Relaxed surfaces of CaY7Ag2Si6GeAs3 (R3m)

Miller indices refer to the conventional cell with roughly a = 8.2 Å, c = 22.8 Å. A slab's termination, or an adsorbate's site, needn't be the most stable one. Unless it was free, the lattice is the bulk crystal's, which may come from another functional.

A (20-25) slab (8 Ag, 12 As, 4 Ca, 4 Ge, 24 Si and 28 Y atoms), relaxed in r2SCAN with the first 40 atoms held:
80
Lattice="8.2276 0 0 -4.1138 19.2446 0 0 0 24.564" pbc="T T F"
Si 2.101 8.013 10.492
Si 6.127 8.013 10.492
Ag 0 17.725 10.453
Si 4.114 17.683 10.552
Y 0 5.708 10.82
Y 4.114 5.765 10.778
As 0 13.335 10.843
Y -2.055 15.332 10.822
Y 2.055 15.332 10.822
Ca 0 1.699 10.948
Y 4.114 1.728 10.941
As 2.081 3.738 10.876
As 6.147 3.738 10.876
Y -2.046 11.339 10.927
Y 2.046 11.339 10.927
Ge 4.114 13.321 10.889
Si 4.114 8.97 11.22
Ag 0 8.939 11.307
Si -2.1 18.638 11.278
Si 2.1 18.638 11.278
Si 2.013 0.59 13.295
Si 6.215 0.59 13.295
Ag 4.114 10.302 13.257
Si 0 10.259 13.355
As 4.114 5.911 13.647
Y 2.058 7.908 13.626
Y 6.169 7.908 13.626
Y 0 17.529 13.624
Y 4.114 17.586 13.581
Y 2.067 3.915 13.73
Y 6.16 3.915 13.73
Ge 0 5.897 13.693
Y 4.114 13.548 13.744
As -2.081 15.559 13.679
As 2.081 15.559 13.679
Ca 0 13.52 13.752
Si 0 1.546 14.023
Ag 4.114 1.515 14.111
Si -2.014 11.215 14.082
Si 2.014 11.215 14.082
Si 4.114 5.782 7.737
Si -1.993 15.423 7.686
Si 1.993 15.423 7.686
As 0 1.513 7.843
Ag 0 5.867 7.84
As -2.011 11.194 7.978
As 2.011 11.194 7.978
Y 0 13.248 8.021
Y 4.114 13.177 8.029
Ge 4.114 1.429 8.051
Y 2.114 3.485 8.091
Y 6.113 3.485 8.091
Ca 4.114 9.176 8.126
Y 0 9.233 8.263
Y -2.098 18.748 8.297
Y 2.098 18.748 8.297
Si 2.151 6.841 8.402
Si 6.076 6.841 8.402
Si 0 16.373 8.351
Ag 4.114 16.325 8.514
Ag 0 2.903 16.044
Si 4.114 2.885 16.206
Si -1.966 12.388 16.163
Si 1.966 12.388 16.163
Y 2.029 0.498 16.262
Y 6.198 0.498 16.262
Y 0 10.119 16.279
Y 4.114 10.054 16.282
Y 0 6.089 16.537
Y -2.007 15.75 16.469
Y 2.007 15.75 16.469
Ge 0 17.789 16.541
Ca 4.114 6.054 16.63
As 2.032 8.147 16.578
As 6.195 8.147 16.578
As 4.114 17.726 16.61
Ag 4.114 13.386 16.733
Si 2.106 3.772 16.88
Si 6.122 3.772 16.88
Si 0 13.399 16.879

A (10-14) slab (6 Ag, 9 As, 3 Ca, 3 Ge, 18 Si and 21 Y atoms), relaxed in r2SCAN with the first 24 atoms held:
60
Lattice="8.2276 0 0 0 12.1487 0 0 0 28.3617" pbc="T T F"
Ca 0 1.346 11.83
Y 4.114 1.372 11.816
Ag 4.114 10.249 12.091
Si 0 10.23 12.196
Si 2.014 11.328 12.683
Si 6.214 11.328 12.683
Y 2.058 8.005 13.002
Y 6.169 8.005 13.002
Ge 0 6.064 13.531
As 4.114 6.067 13.484
Y 2.067 4.144 14.025
Y 6.16 4.144 14.025
Si 2.013 0.808 14.369
Si 6.215 0.808 14.369
Si 0 1.907 14.857
Ag 4.114 1.897 14.949
Y 0 10.835 15.166
Y 4.114 10.789 15.221
As 2.033 8.885 15.73
As 6.194 8.885 15.73
Y 0 6.944 16.257
Ca 4.114 6.918 16.271
Ag 0 3.672 16.532
Si 4.114 3.654 16.637
Si 4.114 4.489 7.732
Ag 0 4.932 7.795
Si 2.242 5.619 8.329
Si 5.985 5.619 8.329
Y 2.138 2.486 8.672
Y 6.089 2.486 8.672
As 0 0.526 8.851
Ge 4.114 0.467 9.058
Y 2.026 10.822 9.722
Y 6.202 10.822 9.722
Si 2.111 7.447 9.777
Si 6.117 7.447 9.777
Si 4.114 8.502 10.341
Ag 0 8.471 10.471
Y 4.114 5.316 10.738
Y 0 5.247 10.794
As 2.072 3.323 11.329
As 6.156 3.323 11.329
Si 2.104 4.775 17.139
Si 6.124 4.775 17.139
Y 2.045 1.464 17.427
Y 6.183 1.464 17.427
As 0 11.583 18.014
Ge 4.114 11.629 18.057
Y 2.097 9.635 18.401
Y 6.13 9.635 18.401
Si 2.117 6.42 18.878
Si 6.111 6.42 18.878
Ag 0 7.563 19.33
Si 4.114 7.524 19.376
Y 0 4.262 19.468
Y 4.114 4.321 19.456
As 2.06 2.453 20.34
As 6.168 2.453 20.34
Y 4.114 0.7 20.51
Ca 0 0.544 20.596

A (10-11) slab (4 Ag, 6 As, 2 Ca, 2 Ge, 12 Si and 14 Y atoms), relaxed in r2SCAN with the first 16 atoms held:
40
Lattice="8.2276 0 0 -4.1138 7.9355 0 0 0 28.3969" pbc="T T F"
Si 0 0.831 12.072
Ag 4.114 0.771 12.143
Y 2.067 3.15 12.635
Y 6.16 3.15 12.635
Ge 0 5.018 13.3
As 4.114 5.047 13.263
Y -2.058 6.923 13.948
Y 2.058 6.923 13.948
Ag 0 1.357 14.449
Si 4.114 1.282 14.525
Si 2.1 1.92 15.543
Si 6.128 1.92 15.543
Ca 4.114 4.192 16.048
Y 0 4.222 16.052
As -2.033 6.126 16.701
As 2.033 6.126 16.701
Si 4.114 7.302 7.495
Ag 0 7.391 7.854
Si -2.229 7.703 8.729
Si 2.229 7.703 8.729
Ca 0 2.098 9.28
Y 4.114 2.055 9.412
As 2.109 3.958 9.847
As 6.118 3.958 9.847
Y 0 5.795 10.504
Y 4.114 5.896 10.458
Si 2.017 0.206 11.032
Si 6.211 0.206 11.032
Y 0 0.09 17.34
Y 4.114 0.16 17.312
Si 2.09 2.373 17.858
Si 6.137 2.373 17.858
Si 4.114 2.959 19.042
Ag 0 2.955 19.1
Y -2.096 5.26 19.357
Y 2.096 5.26 19.357
As 0 7.063 20.176
Ge 4.114 7.139 20.201
Y 2.092 1.052 20.393
Y 6.135 1.052 20.393

A (0001) slab (4 Ag, 6 As, 2 Ca, 2 Ge, 12 Si and 14 Y atoms), relaxed in r2SCAN with the first 16 atoms held:
40
Lattice="8.2276 0 0 -4.1138 7.1253 0 0 0 28.4262" pbc="T T F"
Si -2.013 3.588 12.901
Si 2.013 3.588 12.901
Si 0 7.074 12.901
Ag 0 0 12.995
Ag 4.114 2.375 13.126
Si 0 2.425 13.204
Si -2.014 5.913 13.204
Si 2.014 5.913 13.204
Y 2.067 1.194 15.249
Y 6.16 1.194 15.249
Y 4.114 4.738 15.249
Ca 0 4.75 15.222
Ge 0 0 16.832
As 4.114 0.027 16.871
As 2.081 3.549 16.871
As 6.147 3.549 16.871
Ca 0 0 7.658
Y -1.967 3.615 7.84
Y 1.967 3.615 7.84
Y 0 7.022 7.84
Ge 4.114 2.375 9.158
As 0 2.364 9.307
As -2.066 5.943 9.307
As 2.066 5.943 9.307
Y 2.066 1.193 10.96
Y 6.162 1.193 10.96
Y 4.114 4.74 10.96
Y 0 4.75 11.025
Y 0 2.361 18.517
Y 4.114 2.375 18.452
Y -2.069 5.945 18.517
Y 2.069 5.945 18.517
Si 2.134 1.232 20.536
Si 6.094 1.232 20.536
Si 4.114 4.661 20.536
Ag 0 0 20.573
Si 4.114 0.098 20.555
Si 2.142 3.513 20.555
Si 6.086 3.513 20.555
Ag 0 4.75 20.56
